Relaxed structures from a DFT study of N on O's site in amorphous In-Ga-Zn oxide (In:Ga:Zn = 3:2:1)

They can include metastable forms and reference structures, such as a clean host or a free molecule. Learned potentials proposed many of the starting structures, and made any amorphous part.

A periodic cell (Ga24In36NO101Zn12, charge -1), relaxed in HSE06:
174
Lattice="13.0886 0 0 0 13.0886 0 0 0 13.0886" pbc="T T T"
O 8.301 9.938 0.046
O 2.809 0.65 0.059
O 5.166 2.954 0.156
O 3 10.814 0.235
O 3.705 5.373 0.372
Ga 7.598 8.268 0.37
O 10.615 0.377 0.47
In 12.591 7.337 0.52
O 3.209 8.138 0.572
O 0.102 1.216 0.872
O 10.773 8.33 0.861
O 11.634 5.39 1.075
In 7.127 11.526 1.093
O 8.048 4.726 1.199
O 0.473 9.166 1.202
O 5.447 10.335 1.162
Ga 1.839 1.55 1.339
Ga 8.419 2.85 1.338
Zn 4.65 6.886 1.326
O 10.226 3.102 1.383
O 5.638 0.113 1.459
In 3.712 12.28 1.528
Zn 11.558 1.805 1.781
In 4.241 3.871 1.774
In 0.705 4.751 1.775
O 11.036 10.909 1.766
O 2.165 3.297 1.86
O 7.832 7.587 2.103
Zn 2.115 8.378 2.195
O 5.506 5.478 2.342
Zn 10.191 12.521 2.301
Ga 7.267 5.828 2.522
O 0.797 6.694 2.486
O 8.382 11.88 2.641
O 2.673 0.632 2.686
In 9.85 8.127 2.734
In 10.596 4.511 2.815
In 12.644 10.151 2.823
O 7.757 2.187 2.889
O 12.509 3.651 3.037
Zn 4.976 9.646 2.952
Zn 6.017 1.304 3.062
O 4.038 7.968 3.124
O 11.361 0.64 3.307
O 3.761 11.156 3.33
O 4.66 2.717 3.571
O 10.104 6.272 3.596
O 1.238 9.114 3.806
O 0.534 11.755 3.779
O 11.244 9.104 3.958
Ga 12.872 0.253 4.199
O 6.327 10.398 4.175
O 7.403 5.274 4.265
Ga 7.725 11.979 4.37
O 6.099 12.972 4.371
In 3.037 1.558 4.539
In 0.774 7.075 4.529
O 0.892 1.711 4.602
O 9.801 3.507 4.568
Ga 8.492 2.154 4.682
Ga 0.189 3.426 4.677
O 3.948 5.341 4.737
Ga 4.012 7.214 4.812
O 8.765 8.278 4.765
In 2.186 10.771 4.757
O 8.901 0.33 4.878
O 1.182 4.935 4.909
Ga 4.876 11.691 4.944
In 5.739 4.108 4.992
In 8.873 6.232 5.352
O 3.277 12.772 5.449
O 6.83 2.365 5.465
In 6.983 9.007 5.526
O 5.557 7.487 5.739
In 10.242 9.554 5.693
O 8.502 10.88 5.739
O 2.445 7.512 5.756
O 4.022 10.254 5.833
O 12.312 0.124 6.006
Ga 2.744 4.691 5.958
O 2.829 2.856 6.238
O 12.31 3.24 6.227
O 12.8 7.472 6.218
In 10.245 0.095 6.419
Ga 10.52 3.637 6.365
O 10.396 5.471 6.524
O 1.036 10.474 6.545
Zn 6.053 1.015 6.596
O 9.494 2.172 6.734
O 11.113 11.075 6.761
O 6 12.156 6.873
N 5.579 4.59 7.025
O 7.822 6.872 7.1
Ga 6.043 6.364 7.207
Ga 12.86 11.665 7.153
In 0.141 1.65 7.27
Ga 11.479 6.782 7.311
In 1.268 8.551 7.273
O 10.343 8.277 7.438
Zn 3.041 12.571 7.396
O 6.763 9.487 7.539
Zn 5.006 10.339 7.493
O 2.425 5.289 7.664
O 4.226 1.001 7.839
In 7.796 11.394 7.771
O 1.137 12.909 7.815
O 9.185 12.939 8.185
O 6.679 1.705 8.442
O 11.65 1.122 8.493
Ga 6.119 3.577 8.497
Zn 0.703 4.837 8.498
In 3.055 2.567 8.577
In 8.229 8.225 8.64
In 8.755 2.035 8.726
O 0.983 2.947 8.671
O 12.252 5.92 8.702
O 5.411 7.044 8.812
O 2.725 8.48 8.787
O 12.898 8.626 8.829
O 3.908 11.305 8.772
O 10.416 3.661 8.913
In 3.396 6.462 9.018
In 11.136 9.67 8.995
O 9.111 10.169 9
O 12.273 11.479 9.052
O 7.791 3.941 9.243
In 5.366 0.037 9.312
O 4.59 3.625 9.591
O 6.832 11.761 9.617
Ga 9.297 4.856 9.725
O 9.36 6.695 9.727
In 10.668 12.697 9.751
Ga 3.192 9.965 9.863
O 2.4 0.894 10.002
In 0.886 12.578 9.953
In 11.613 2.422 10.133
O 1.487 5.76 10.236
In 12.999 7.164 10.268
O 9.732 1.374 10.515
O 7.421 8.7 10.549
O 1.751 10.816 10.621
In 5.797 7.459 10.919
O 12.469 0.557 11.03
O 3.995 6.339 10.989
In 7.974 10.739 11.003
O 4.913 0.905 11.137
O 10.766 9.039 11.064
O 4.361 9.284 11.13
Ga 9.937 7.439 11.346
O 9.852 11.676 11.405
Zn 1.116 4.182 11.494
Ga 3.172 1.437 11.551
O 2.743 3.229 11.611
O 12.338 3.624 11.611
O 6.464 5.416 11.578
In 4.616 4.327 11.692
O 9.521 4.573 11.651
O 11.542 6.516 11.706
O 0.854 8.11 11.902
Zn 9.133 0.529 12.251
In 2.457 6.707 12.309
O 7.383 12.478 12.373
Ga 11.213 4.797 12.461
Ga 7.995 5.248 12.497
In 1.194 10.138 12.542
O 12.604 11.343 12.547
O 8.626 7.017 12.555
Ga 12.279 0.04 12.812
In 6.124 1.152 12.766
O 7.974 2.033 12.9
In 10.698 10.28 12.895
O 0.853 5.568 12.98
Ga 4.345 9.501 12.98
O 5.825 7.957 13.058
